Relaxed structures from a DFT study of BuPO3H2 adsorbed on bare RuO2(110)

They can include metastable forms and reference structures, such as a clean host or a free molecule. Learned potentials proposed many of the starting structures, and made any amorphous part.

A slab (C4H11O75PRu36, net moment 9.3 μB), relaxed in r2SCAN+rVV10 with the first 36 atoms held:
127
Lattice="11.253 0 0 -4.1649 10.4539 0 0 0 33" pbc="T T F"
O 0 0 5
O 8.683 1.742 5
O 6.114 3.484 5
O 3.544 5.227 5
O 0.975 6.969 5
O -1.594 8.711 5
O 2.367 0.725 6.229
Ru 4.341 0.871 6.229
Ru 9.967 0.871 6.229
O 6.316 1.017 6.229
O -0.202 2.467 6.229
Ru 1.772 2.613 6.229
Ru 7.398 2.613 6.229
O 3.747 2.759 6.229
O 8.481 4.21 6.229
Ru -0.797 4.356 6.229
Ru 4.829 4.356 6.229
O 1.177 4.501 6.229
O 5.911 5.952 6.229
Ru 2.26 6.098 6.229
Ru 7.886 6.098 6.229
O -1.392 6.244 6.229
O 3.342 7.694 6.229
Ru -0.31 7.84 6.229
Ru 5.316 7.84 6.229
O 7.29 7.986 6.229
O 0.773 9.436 6.229
Ru -2.879 9.582 6.229
Ru 2.747 9.582 6.229
O 4.721 9.728 6.229
O 0 0 7.457
O 8.683 1.742 7.457
O 6.114 3.484 7.457
O 3.544 5.227 7.457
O 0.975 6.969 7.457
O -1.594 8.711 7.457
O 4.34 0.869 8.101
O 1.767 2.608 8.1
O -0.803 4.347 8.101
O 7.881 6.089 8.102
O 5.311 7.837 8.108
O 2.748 9.579 8.106
Ru 3.055 1.739 9.321
Ru 0.482 3.477 9.328
Ru 9.166 5.22 9.326
Ru 6.593 6.967 9.33
Ru 4.027 8.712 9.343
Ru 1.47 10.446 9.33
O 1.977 0.139 9.378
O 6.707 1.593 9.379
Ru 8.68 1.738 9.428
O -0.596 1.881 9.391
O 4.135 3.334 9.374
Ru 6.109 3.48 9.419
O 8.082 3.627 9.39
O 1.563 5.074 9.367
Ru 3.537 5.221 9.412
O 5.512 5.369 9.389
O -1.004 6.815 9.361
Ru 0.97 6.962 9.405
O 2.945 7.114 9.383
O 7.684 8.557 9.366
Ru -1.595 8.703 9.409
O 0.381 8.853 9.376
O 5.113 10.303 9.382
Ru 7.089 10.445 9.411
O 4.344 0.874 10.559
O 1.772 2.611 10.568
O -0.799 4.353 10.571
O 7.882 6.096 10.567
O 5.339 7.841 10.583
O 2.739 9.603 10.588
O 8.675 1.744 11.347
O 3.516 5.2 11.336
O 0.938 6.933 11.326
O -1.598 8.678 11.33
O -4.145 10.416 11.335
O 6.084 3.47 11.364
Ru 4.337 0.861 12.407
Ru 1.766 2.596 12.419
Ru -0.812 4.338 12.423
Ru 7.867 6.087 12.419
O 3.322 7.691 12.439
Ru 5.289 7.844 12.459
Ru 2.729 9.565 12.495
O 4.707 9.726 12.534
O 2.383 0.725 12.607
Ru 9.991 0.844 12.585
O 6.298 1.004 12.616
O -0.199 2.46 12.581
Ru 7.364 2.61 12.626
O 3.719 2.736 12.647
O 8.472 4.205 12.601
O 1.153 4.462 12.65
O 5.906 5.966 12.596
Ru 2.239 6.096 12.629
O -1.424 6.203 12.638
O 7.266 7.952 12.636
O 0.758 9.444 12.57
Ru 4.807 4.365 12.676
Ru -0.324 7.827 12.659
Ru -2.868 9.549 12.67
O -4.124 10.424 13.732
O 6.075 3.516 13.765
O 3.551 5.312 13.806
O 0.962 6.957 13.767
O -1.584 8.686 13.799
O 8.731 1.738 13.876
O 2.74 9.341 14.5
O 4.859 7.835 14.637
H 8.612 1.157 14.672
H 4.39 6.971 14.683
P 3.968 9.062 15.382
O 4.856 10.216 15.624
H 1.792 7.171 15.896
H 3.216 6.196 16.197
C 2.577 6.974 16.631
H 0.352 5.354 16.904
C 3.382 8.251 16.867
H 1.787 4.375 17.205
H 2.768 9.006 17.37
H 4.255 8.078 17.504
C 1.148 5.155 17.625
C 1.948 6.42 17.904
H 1.298 7.183 18.345
H 0.689 4.759 18.532
H 2.73 6.215 18.643

A slab (C4H11O75PRu36, net moment 9.8 μB), relaxed in r2SCAN+rVV10 with the first 36 atoms held:
127
Lattice="11.253 0 0 -4.1649 10.4539 0 0 0 33" pbc="T T F"
O 0 0 5
O 8.683 1.742 5
O 6.114 3.484 5
O 3.544 5.227 5
O 0.975 6.969 5
O -1.594 8.711 5
O 2.367 0.725 6.229
Ru 4.341 0.871 6.229
Ru 9.967 0.871 6.229
O 6.316 1.017 6.229
O -0.202 2.467 6.229
Ru 1.772 2.613 6.229
Ru 7.398 2.613 6.229
O 3.747 2.759 6.229
O 8.481 4.21 6.229
Ru -0.797 4.356 6.229
Ru 4.829 4.356 6.229
O 1.177 4.501 6.229
O 5.911 5.952 6.229
Ru 2.26 6.098 6.229
Ru 7.886 6.098 6.229
O -1.392 6.244 6.229
O 3.342 7.694 6.229
Ru -0.31 7.84 6.229
Ru 5.316 7.84 6.229
O 7.29 7.986 6.229
O 0.773 9.436 6.229
Ru -2.879 9.582 6.229
Ru 2.747 9.582 6.229
O 4.721 9.728 6.229
O 0 0 7.457
O 8.683 1.742 7.457
O 6.114 3.484 7.457
O 3.544 5.227 7.457
O 0.975 6.969 7.457
O -1.594 8.711 7.457
O 4.337 0.864 8.099
O 1.767 2.611 8.104
O -0.798 4.352 8.104
O 7.886 6.093 8.108
O 5.312 7.834 8.103
O 2.742 9.574 8.102
Ru 3.054 1.738 9.321
Ru 0.475 3.489 9.336
Ru -2.072 5.218 9.337
Ru 6.597 6.967 9.329
Ru 4.032 8.705 9.329
Ru 1.457 10.448 9.323
O 1.969 0.142 9.383
O 6.706 1.588 9.368
Ru 8.68 1.735 9.412
O -0.6 1.887 9.38
O 4.139 3.332 9.371
Ru 6.114 3.476 9.412
O 8.09 3.625 9.383
O 1.567 5.076 9.374
Ru 3.542 5.219 9.413
O 5.517 5.366 9.386
O -0.999 6.819 9.379
Ru 0.974 6.965 9.418
O 2.951 7.109 9.385
O 7.678 8.564 9.374
Ru -1.6 8.707 9.417
O 0.375 8.853 9.387
O 5.11 10.302 9.367
Ru 7.082 10.451 9.412
O 4.338 0.868 10.566
O 1.77 2.614 10.558
O -0.789 4.356 10.608
O 7.894 6.103 10.55
O 5.314 7.849 10.579
O 2.747 9.581 10.561
O 8.67 1.71 11.337
O 6.104 3.442 11.335
O 3.529 5.195 11.339
O 0.975 6.951 11.341
O -1.615 8.707 11.347
O 7.065 10.443 11.336
Ru 4.327 0.857 12.418
Ru 1.756 2.606 12.405
Ru 7.877 6.081 12.405
Ru 5.306 7.816 12.446
Ru 2.736 9.568 12.412
O 8.465 4.211 12.529
Ru -0.819 4.342 12.51
O 5.92 5.932 12.51
O 2.358 0.74 12.605
O 6.291 0.978 12.642
O -0.197 2.462 12.582
O 3.721 2.726 12.63
Ru 4.832 4.331 12.639
O 1.163 4.474 12.62
Ru 2.258 6.08 12.638
O -1.415 6.234 12.592
O 3.335 7.696 12.581
Ru -0.32 7.831 12.614
O 7.27 7.952 12.603
O 0.772 9.433 12.587
O 4.689 9.693 12.636
Ru 9.953 0.858 12.668
Ru 7.397 2.597 12.655
Ru -2.908 9.581 12.654
O 3.561 5.228 13.744
O -1.614 8.736 13.744
O 8.679 1.728 13.789
O 6.128 3.476 13.769
O 0.998 6.965 13.841
O 7.061 10.444 13.796
H 5.368 6.986 14.412
O -0.984 4.268 14.55
H 7.662 5.871 14.545
H 0.792 6.367 15.004
H 7.508 8.337 15.183
H -1.639 7.294 15.34
H 5.117 8.55 15.285
C 5.522 7.538 15.358
C 7.755 6.25 15.589
P -0.837 5.142 15.772
C 6.991 7.564 15.753
O 0.543 5.796 15.918
C -2.031 6.466 15.94
H 4.896 6.971 16.052
H 7.306 5.441 16.174
H -1 3.28 16.808
H 7.066 7.866 16.803
O -1.077 4.214 17.035
H -1.944 6.785 16.985

A slab (C4H11O75PRu36, net moment 9.5 μB), relaxed in r2SCAN+rVV10 with the first 36 atoms held:
127
Lattice="11.253 0 0 -4.1649 10.4539 0 0 0 33" pbc="T T F"
O 0 0 5
O 8.683 1.742 5
O 6.114 3.484 5
O 3.544 5.227 5
O 0.975 6.969 5
O -1.594 8.711 5
O 2.367 0.725 6.229
Ru 4.341 0.871 6.229
Ru 9.967 0.871 6.229
O 6.316 1.017 6.229
O -0.202 2.467 6.229
Ru 1.772 2.613 6.229
Ru 7.398 2.613 6.229
O 3.747 2.759 6.229
O 8.481 4.21 6.229
Ru -0.797 4.356 6.229
Ru 4.829 4.356 6.229
O 1.177 4.501 6.229
O 5.911 5.952 6.229
Ru 2.26 6.098 6.229
Ru 7.886 6.098 6.229
O -1.392 6.244 6.229
O 3.342 7.694 6.229
Ru -0.31 7.84 6.229
Ru 5.316 7.84 6.229
O 7.29 7.986 6.229
O 0.773 9.436 6.229
Ru -2.879 9.582 6.229
Ru 2.747 9.582 6.229
O 4.721 9.728 6.229
O 0 0 7.457
O 8.683 1.742 7.457
O 6.114 3.484 7.457
O 3.544 5.227 7.457
O 0.975 6.969 7.457
O -1.594 8.711 7.457
O 4.342 0.868 8.104
O 1.771 2.618 8.108
O -0.797 4.361 8.104
O 7.89 6.098 8.104
O 5.315 7.838 8.099
O 2.745 9.579 8.103
Ru 5.622 -0.001 9.331
Ru 3.059 1.741 9.329
Ru 0.477 3.495 9.336
Ru -2.069 5.223 9.338
Ru 6.602 6.969 9.322
Ru 4.031 8.708 9.324
Ru 11.248 0.003 9.409
O 1.971 0.147 9.378
O 6.708 1.593 9.372
Ru 8.682 1.741 9.409
O -0.599 1.893 9.371
O 4.144 3.336 9.381
Ru 6.119 3.482 9.41
O 8.094 3.63 9.372
O 1.57 5.082 9.386
Ru 3.547 5.226 9.416
O 5.522 5.371 9.379
O -0.999 6.824 9.385
Ru 0.976 6.971 9.424
O 2.952 7.113 9.382
O 7.68 8.568 9.375
Ru -1.599 8.713 9.414
O 0.376 8.859 9.383
O 5.11 10.307 9.37
O 1.767 2.614 10.549
O 4.346 0.86 10.579
O -0.801 4.365 10.609
O 7.89 6.101 10.561
O 5.318 7.839 10.569
O 2.746 9.58 10.563
O 8.679 1.736 11.334
O 6.14 3.479 11.333
O 3.569 5.226 11.35
O 0.984 6.985 11.344
O -1.623 8.714 11.343
O 7.062 10.452 11.331
Ru 1.777 2.619 12.406
Ru 7.901 6.098 12.408
Ru 5.322 7.835 12.42
Ru 2.748 9.575 12.413
Ru 4.338 0.875 12.451
O -0.178 2.468 12.537
O 3.747 2.751 12.523
Ru -0.787 4.348 12.524
O 1.187 4.503 12.547
O 2.362 0.752 12.557
O 6.315 0.984 12.604
O 8.487 4.231 12.598
O 5.944 5.964 12.631
Ru 2.28 6.086 12.608
O -1.392 6.244 12.598
O 3.356 7.698 12.605
Ru -0.327 7.86 12.605
O 7.279 7.969 12.625
O 0.781 9.446 12.587
O 4.704 9.703 12.637
Ru 9.967 0.88 12.658
Ru 7.408 2.607 12.662
Ru 4.854 4.339 12.658
Ru -2.901 9.604 12.656
O -1.625 8.754 13.739
O 11.238 0.024 13.791
O 8.685 1.741 13.791
O 6.116 3.444 13.796
O 3.581 5.184 13.751
O 0.994 7.027 13.86
H 2.258 2.992 14.329
H 4.604 1.436 14.425
O -0.761 4.172 14.511
H 0.647 6.687 14.768
H 3.309 0.192 14.854
C 3.984 0.965 15.223
H 1.199 1.885 15.285
C 1.984 2.644 15.351
P -0.093 4.63 15.812
H 4.726 0.474 15.855
H 2.267 4.705 15.861
C 3.265 2.083 15.977
O 0.019 6.106 15.994
H 3.962 2.911 16.138
C 1.548 3.912 16.083
H 9.449 3.597 16.585
O -0.98 3.941 16.949
H 2.997 1.706 16.97
H 1.597 3.743 17.164

A slab (C4H11O75PRu36, net moment 9.1 μB), relaxed in r2SCAN+rVV10 with the first 36 atoms held:
127
Lattice="11.253 0 0 -4.1649 10.4539 0 0 0 33" pbc="T T F"
O 0 0 5
O 8.683 1.742 5
O 6.114 3.484 5
O 3.544 5.227 5
O 0.975 6.969 5
O -1.594 8.711 5
O 2.367 0.725 6.229
Ru 4.341 0.871 6.229
Ru 9.967 0.871 6.229
O 6.316 1.017 6.229
O -0.202 2.467 6.229
Ru 1.772 2.613 6.229
Ru 7.398 2.613 6.229
O 3.747 2.759 6.229
O 8.481 4.21 6.229
Ru -0.797 4.356 6.229
Ru 4.829 4.356 6.229
O 1.177 4.501 6.229
O 5.911 5.952 6.229
Ru 2.26 6.098 6.229
Ru 7.886 6.098 6.229
O -1.392 6.244 6.229
O 3.342 7.694 6.229
Ru -0.31 7.84 6.229
Ru 5.316 7.84 6.229
O 7.29 7.986 6.229
O 0.773 9.436 6.229
Ru -2.879 9.582 6.229
Ru 2.747 9.582 6.229
O 4.721 9.728 6.229
O 0 0 7.457
O 8.683 1.742 7.457
O 6.114 3.484 7.457
O 3.544 5.227 7.457
O 0.975 6.969 7.457
O -1.594 8.711 7.457
O 4.34 0.866 8.11
O 1.772 2.611 8.103
O -0.797 4.356 8.101
O 7.887 6.096 8.101
O 5.315 7.835 8.101
O 2.739 9.58 8.108
Ru 3.064 1.735 9.337
Ru 0.488 3.483 9.325
Ru -2.082 5.226 9.329
Ru 6.601 6.967 9.325
Ru 4.021 8.712 9.329
Ru 1.458 10.452 9.349
Ru 11.246 0 9.411
O 1.97 0.145 9.385
O 6.709 1.591 9.375
Ru 8.685 1.739 9.41
O -0.595 1.889 9.371
O 4.142 3.334 9.373
Ru 6.116 3.481 9.405
O 8.091 3.628 9.378
O 1.571 5.076 9.376
Ru 3.545 5.222 9.409
O 5.52 5.37 9.377
O -1.003 6.822 9.38
Ru 0.973 6.965 9.42
O 2.948 7.112 9.384
O 7.677 8.567 9.374
Ru -1.601 8.71 9.41
O 0.377 8.856 9.391
O 5.109 10.305 9.365
O 4.323 0.882 10.602
O 1.772 2.61 10.57
O -0.796 4.354 10.571
O 7.888 6.099 10.572
O 5.314 7.84 10.562
O 2.771 9.581 10.588
O 11.221 0.007 11.344
O 8.701 1.731 11.337
O 6.127 3.483 11.324
O 3.556 5.2 11.343
O 0.962 6.929 11.336
O -1.646 8.703 11.338
Ru 1.777 2.597 12.42
Ru -0.796 4.342 12.423
Ru 7.883 6.093 12.427
Ru 5.301 7.827 12.412
O 0.748 9.414 12.423
Ru 4.348 0.848 12.512
O 6.319 0.992 12.507
Ru 2.72 9.559 12.484
O 2.366 0.733 12.624
O -0.191 2.475 12.636
Ru 7.396 2.608 12.617
O 3.738 2.728 12.625
O 8.498 4.222 12.613
O 1.17 4.478 12.621
O 5.926 5.961 12.612
Ru 2.286 6.062 12.597
O -1.397 6.22 12.629
O 3.336 7.676 12.562
Ru -0.345 7.849 12.571
O 7.258 7.962 12.628
O 4.692 9.691 12.642
Ru 9.954 0.851 12.679
Ru 4.84 4.33 12.668
Ru -2.912 9.591 12.669
O -1.627 8.725 13.726
O 11.223 0 13.81
O 8.651 1.726 13.809
O 6.141 3.472 13.764
O 3.581 5.206 13.753
O 0.997 7.001 13.889
H 1.455 7.682 14.414
O 4.58 0.708 14.528
O 2.373 9.471 14.522
H 7.566 1.364 15.086
P 5.779 0.127 15.29
O 6.816 1.221 15.719
H -1.565 10.421 15.807
H -2.722 8.194 15.926
H -0.172 8.366 15.915
H -3.678 9.461 16.691
C -1.538 9.819 16.717
C -2.748 8.896 16.763
C -0.225 9.043 16.775
C 1.024 9.932 16.846
H 1.878 9.395 17.27
H 5.012 0.344 17.492
H 2.592 0.065 17.561
H -2.772 8.318 17.69
H -0.231 8.404 17.663

A slab (C4H11O75PRu36, net moment 9.5 μB), relaxed in r2SCAN+rVV10 with the first 36 atoms held:
127
Lattice="11.253 0 0 -4.1649 10.4539 0 0 0 33" pbc="T T F"
O 0 0 5
O 8.683 1.742 5
O 6.114 3.484 5
O 3.544 5.227 5
O 0.975 6.969 5
O -1.594 8.711 5
O 2.367 0.725 6.229
Ru 4.341 0.871 6.229
Ru 9.967 0.871 6.229
O 6.316 1.017 6.229
O -0.202 2.467 6.229
Ru 1.772 2.613 6.229
Ru 7.398 2.613 6.229
O 3.747 2.759 6.229
O 8.481 4.21 6.229
Ru -0.797 4.356 6.229
Ru 4.829 4.356 6.229
O 1.177 4.501 6.229
O 5.911 5.952 6.229
Ru 2.26 6.098 6.229
Ru 7.886 6.098 6.229
O -1.392 6.244 6.229
O 3.342 7.694 6.229
Ru -0.31 7.84 6.229
Ru 5.316 7.84 6.229
O 7.29 7.986 6.229
O 0.773 9.436 6.229
Ru -2.879 9.582 6.229
Ru 2.747 9.582 6.229
O 4.721 9.728 6.229
O 0 0 7.457
O 8.683 1.742 7.457
O 6.114 3.484 7.457
O 3.544 5.227 7.457
O 0.975 6.969 7.457
O -1.594 8.711 7.457
O 4.335 0.862 8.1
O 1.765 2.611 8.104
O -0.798 4.352 8.105
O 7.886 6.092 8.108
O 5.311 7.833 8.104
O 2.74 9.572 8.102
Ru 3.052 1.737 9.322
Ru 0.474 3.49 9.339
Ru -2.071 5.217 9.339
Ru 6.596 6.966 9.329
Ru 4.03 8.703 9.331
Ru 1.455 10.446 9.324
O 1.967 0.142 9.385
O 6.705 1.586 9.362
Ru 8.679 1.734 9.409
O -0.602 1.888 9.38
O 4.139 3.329 9.368
Ru 6.114 3.474 9.409
O 8.091 3.624 9.38
O 1.566 5.076 9.378
Ru 3.543 5.217 9.413
O 5.518 5.365 9.386
O -1.001 6.819 9.379
Ru 0.972 6.964 9.424
O 2.95 7.107 9.391
O 7.676 8.564 9.373
Ru -1.602 8.707 9.415
O 0.373 8.853 9.389
O 5.107 10.302 9.363
Ru 7.079 10.451 9.41
O 4.337 0.868 10.568
O 1.77 2.614 10.56
O -0.789 4.357 10.614
O 7.894 6.104 10.552
O 5.314 7.85 10.58
O 2.745 9.581 10.563
O 8.664 1.707 11.334
O 6.106 3.431 11.329
O 3.538 5.177 11.341
O 0.967 6.957 11.343
O -1.626 8.706 11.349
O 7.054 10.444 11.334
Ru 4.322 0.855 12.419
Ru 1.752 2.608 12.406
Ru 7.875 6.08 12.408
Ru 5.304 7.81 12.448
Ru 2.73 9.562 12.414
O 8.461 4.21 12.519
Ru -0.821 4.343 12.531
O 5.923 5.927 12.505
O 2.351 0.741 12.603
O 6.286 0.972 12.646
O -0.201 2.462 12.582
O 3.719 2.72 12.638
O 1.164 4.483 12.614
Ru 2.271 6.07 12.604
O -1.414 6.239 12.59
O 3.332 7.685 12.56
Ru -0.338 7.839 12.605
O 7.266 7.951 12.603
O 0.762 9.431 12.582
O 4.682 9.687 12.639
Ru 9.946 0.857 12.666
Ru 7.394 2.594 12.657
Ru 4.841 4.321 12.65
Ru -2.918 9.583 12.659
O 3.593 5.21 13.734
O -1.634 8.748 13.745
O 8.672 1.729 13.792
O 6.134 3.468 13.786
O 7.049 10.445 13.798
O 1.018 7 13.86
H 5.354 6.999 14.385
O -1.004 4.264 14.517
H 7.679 5.889 14.495
H 0.827 6.54 14.763
H 7.505 8.331 15.197
C 5.512 7.535 15.342
H 5.112 8.549 15.29
H -1.639 7.279 15.392
C 7.748 6.235 15.557
C 6.981 7.544 15.741
P -0.831 5.107 15.789
C -2.047 6.429 15.947
O 0.516 5.724 15.971
H 4.88 6.954 16.018
H 7.28 5.406 16.097
H 9.965 3.192 16.633
H 7.048 7.82 16.799
O -1.2 4.093 16.965
H -1.993 6.711 17.005

A slab (C4H11O75PRu36, net moment 9.9 μB), relaxed in r2SCAN+rVV10 with the first 36 atoms held:
127
Lattice="11.253 0 0 -4.1649 10.4539 0 0 0 33" pbc="T T F"
O 0 0 5
O 8.683 1.742 5
O 6.114 3.484 5
O 3.544 5.227 5
O 0.975 6.969 5
O -1.594 8.711 5
O 2.367 0.725 6.229
Ru 4.341 0.871 6.229
Ru 9.967 0.871 6.229
O 6.316 1.017 6.229
O -0.202 2.467 6.229
Ru 1.772 2.613 6.229
Ru 7.398 2.613 6.229
O 3.747 2.759 6.229
O 8.481 4.21 6.229
Ru -0.797 4.356 6.229
Ru 4.829 4.356 6.229
O 1.177 4.501 6.229
O 5.911 5.952 6.229
Ru 2.26 6.098 6.229
Ru 7.886 6.098 6.229
O -1.392 6.244 6.229
O 3.342 7.694 6.229
Ru -0.31 7.84 6.229
Ru 5.316 7.84 6.229
O 7.29 7.986 6.229
O 0.773 9.436 6.229
Ru -2.879 9.582 6.229
Ru 2.747 9.582 6.229
O 4.721 9.728 6.229
O 0 0 7.457
O 8.683 1.742 7.457
O 6.114 3.484 7.457
O 3.544 5.227 7.457
O 0.975 6.969 7.457
O -1.594 8.711 7.457
O 4.346 0.878 8.102
O 1.777 2.619 8.103
O -0.797 4.361 8.108
O 7.888 6.102 8.104
O 5.322 7.843 8.104
O 2.751 9.589 8.099
Ru 5.632 0.005 9.324
Ru 3.057 1.748 9.329
Ru 0.492 3.487 9.329
Ru 9.161 5.236 9.337
Ru 6.614 6.965 9.336
Ru 4.035 8.716 9.321
Ru 0.006 0.003 9.412
O 1.979 0.151 9.368
O 6.713 1.601 9.388
Ru 8.689 1.746 9.416
O -0.59 1.89 9.374
O 4.139 3.344 9.383
Ru 6.114 3.489 9.418
O 8.088 3.634 9.38
O 1.573 5.087 9.386
Ru 3.548 5.234 9.412
O 5.522 5.377 9.372
O -1 6.828 9.384
Ru 0.976 6.976 9.412
O 2.951 7.121 9.371
O 7.689 8.566 9.381
Ru -1.591 8.718 9.413
O 0.383 8.864 9.369
O 5.119 10.312 9.383
O 4.342 0.872 10.562
O 1.776 2.604 10.579
O -0.804 4.351 10.55
O 7.878 6.098 10.607
O 5.319 7.84 10.557
O 2.751 9.585 10.566
O 0.022 0.012 11.337
O 8.702 1.747 11.346
O 6.113 3.504 11.344
O 3.564 5.254 11.337
O 0.989 7.008 11.336
O -1.581 8.743 11.338
Ru 4.354 0.885 12.412
Ru 1.784 2.636 12.445
Ru -0.786 4.373 12.404
Ru 5.334 7.848 12.405
Ru 2.761 9.596 12.418
O 1.171 4.52 12.513
Ru 7.908 6.112 12.506
O -1.376 6.243 12.529
O 2.399 0.759 12.635
O 6.316 1.019 12.589
O -0.181 2.501 12.603
Ru 7.41 2.622 12.615
O 3.753 2.756 12.588
O 8.506 4.22 12.592
Ru 4.829 4.376 12.647
O 5.927 5.983 12.623
Ru 2.261 6.12 12.639
O 3.369 7.726 12.629
O 7.287 7.992 12.581
O 0.798 9.475 12.639
O 4.73 9.715 12.606
Ru 9.996 0.873 12.654
Ru -0.307 7.855 12.652
Ru -2.865 9.595 12.667
O 8.701 1.72 13.747
O 0.026 0.011 13.796
O 6.093 3.494 13.827
O 3.534 5.223 13.756
O 0.966 6.974 13.765
O -1.591 8.725 13.786
H 1.72 3.455 14.423
H -0.57 4.577 14.554
O 8.072 6.184 14.554
H 6.292 4.126 15.076
H -0.424 2.11 15.187
H 1.968 1.898 15.305
H 8.722 3.162 15.336
C 1.563 2.909 15.372
C -0.668 4.197 15.597
C 0.092 2.881 15.761
P 7.936 5.319 15.779
C 9.116 3.984 15.943
O 6.544 4.676 15.948
H 2.183 3.481 16.066
H -0.219 5.003 16.186
H 0.013 2.576 16.81
H 8.116 7.176 16.816
H 9.025 3.66 16.986
O 8.175 6.241 17.044

A slab (C4H11O75PRu36, net moment 9 μB), relaxed in r2SCAN+rVV10 with the first 36 atoms held:
127
Lattice="11.253 0 0 -4.1649 10.4539 0 0 0 33" pbc="T T F"
O 0 0 5
O 8.683 1.742 5
O 6.114 3.484 5
O 3.544 5.227 5
O 0.975 6.969 5
O -1.594 8.711 5
O 2.367 0.725 6.229
Ru 4.341 0.871 6.229
Ru 9.967 0.871 6.229
O 6.316 1.017 6.229
O -0.202 2.467 6.229
Ru 1.772 2.613 6.229
Ru 7.398 2.613 6.229
O 3.747 2.759 6.229
O 8.481 4.21 6.229
Ru -0.797 4.356 6.229
Ru 4.829 4.356 6.229
O 1.177 4.501 6.229
O 5.911 5.952 6.229
Ru 2.26 6.098 6.229
Ru 7.886 6.098 6.229
O -1.392 6.244 6.229
O 3.342 7.694 6.229
Ru -0.31 7.84 6.229
Ru 5.316 7.84 6.229
O 7.29 7.986 6.229
O 0.773 9.436 6.229
Ru -2.879 9.582 6.229
Ru 2.747 9.582 6.229
O 4.721 9.728 6.229
O 0 0 7.457
O 8.683 1.742 7.457
O 6.114 3.484 7.457
O 3.544 5.227 7.457
O 0.975 6.969 7.457
O -1.594 8.711 7.457
O 4.338 0.869 8.1
O 1.771 2.612 8.101
O -0.797 4.359 8.103
O 7.886 6.102 8.109
O 5.322 7.838 8.107
O 2.745 9.581 8.1
Ru 3.055 1.74 9.328
Ru 0.486 3.486 9.324
Ru 9.164 5.234 9.336
Ru 6.604 6.969 9.348
Ru 4.04 8.704 9.327
Ru 1.46 10.452 9.322
Ru 11.25 0.004 9.411
O 1.972 0.148 9.384
O 6.709 1.593 9.372
Ru 8.682 1.743 9.412
O -0.598 1.893 9.372
O 4.141 3.334 9.374
Ru 6.116 3.482 9.41
O 8.089 3.632 9.374
O 1.57 5.078 9.374
Ru 3.546 5.223 9.41
O 5.522 5.372 9.378
O -0.999 6.824 9.385
Ru 0.977 6.967 9.411
O 2.952 7.112 9.375
O 7.682 8.566 9.39
Ru -1.594 8.713 9.422
O 0.382 8.855 9.38
O 5.111 10.308 9.374
O 4.342 0.87 10.568
O 1.77 2.614 10.569
O -0.8 4.357 10.568
O 7.9 6.081 10.602
O 5.3 7.851 10.588
O 2.748 9.581 10.558
O 11.223 0.041 11.341
O 8.68 1.751 11.343
O 6.118 3.463 11.333
O 3.54 5.203 11.329
O 0.991 6.944 11.346
O -1.572 8.725 11.339
Ru 4.342 0.865 12.42
Ru 1.764 2.616 12.421
Ru -0.807 4.366 12.418
Ru 2.752 9.573 12.406
O 5.914 5.952 12.481
Ru 7.873 6.117 12.507
Ru 5.32 7.834 12.488
O 7.292 8.012 12.462
O 2.367 0.74 12.594
O 6.302 0.988 12.621
O -0.201 2.497 12.638
O 3.729 2.73 12.626
O 8.488 4.237 12.636
Ru 4.833 4.349 12.634
O 1.16 4.479 12.628
O -1.395 6.247 12.6
O 3.354 7.702 12.601
Ru -0.272 7.813 12.596
O 0.788 9.437 12.591
Ru -2.906 9.614 12.56
O 4.701 9.717 12.617
Ru 9.942 0.882 12.686
Ru 7.399 2.616 12.665
Ru 2.282 6.083 12.675
O 11.213 0.01 13.801
O 8.669 1.744 13.807
O 6.107 3.477 13.769
O 3.556 5.199 13.782
O 1.016 6.936 13.762
O -1.562 8.767 13.85
O 7.698 6.345 14.537
O 5.456 7.677 14.506
H -1.924 8.355 14.648
H 7.217 9.396 15.08
P 6.728 7.289 15.267
O 7.489 8.623 15.656
H 4.715 5.324 15.901
H 6.26 4.51 15.991
C 5.584 5.165 16.548
C 6.275 6.505 16.8
H 3.576 3.297 16.89
H 5.132 2.473 16.981
H 5.624 7.201 17.338
H 7.188 6.384 17.392
C 4.455 3.141 17.52
C 5.139 4.467 17.826
H 4.132 2.632 18.429
H 4.457 5.119 18.382
H 6.006 4.3 18.474
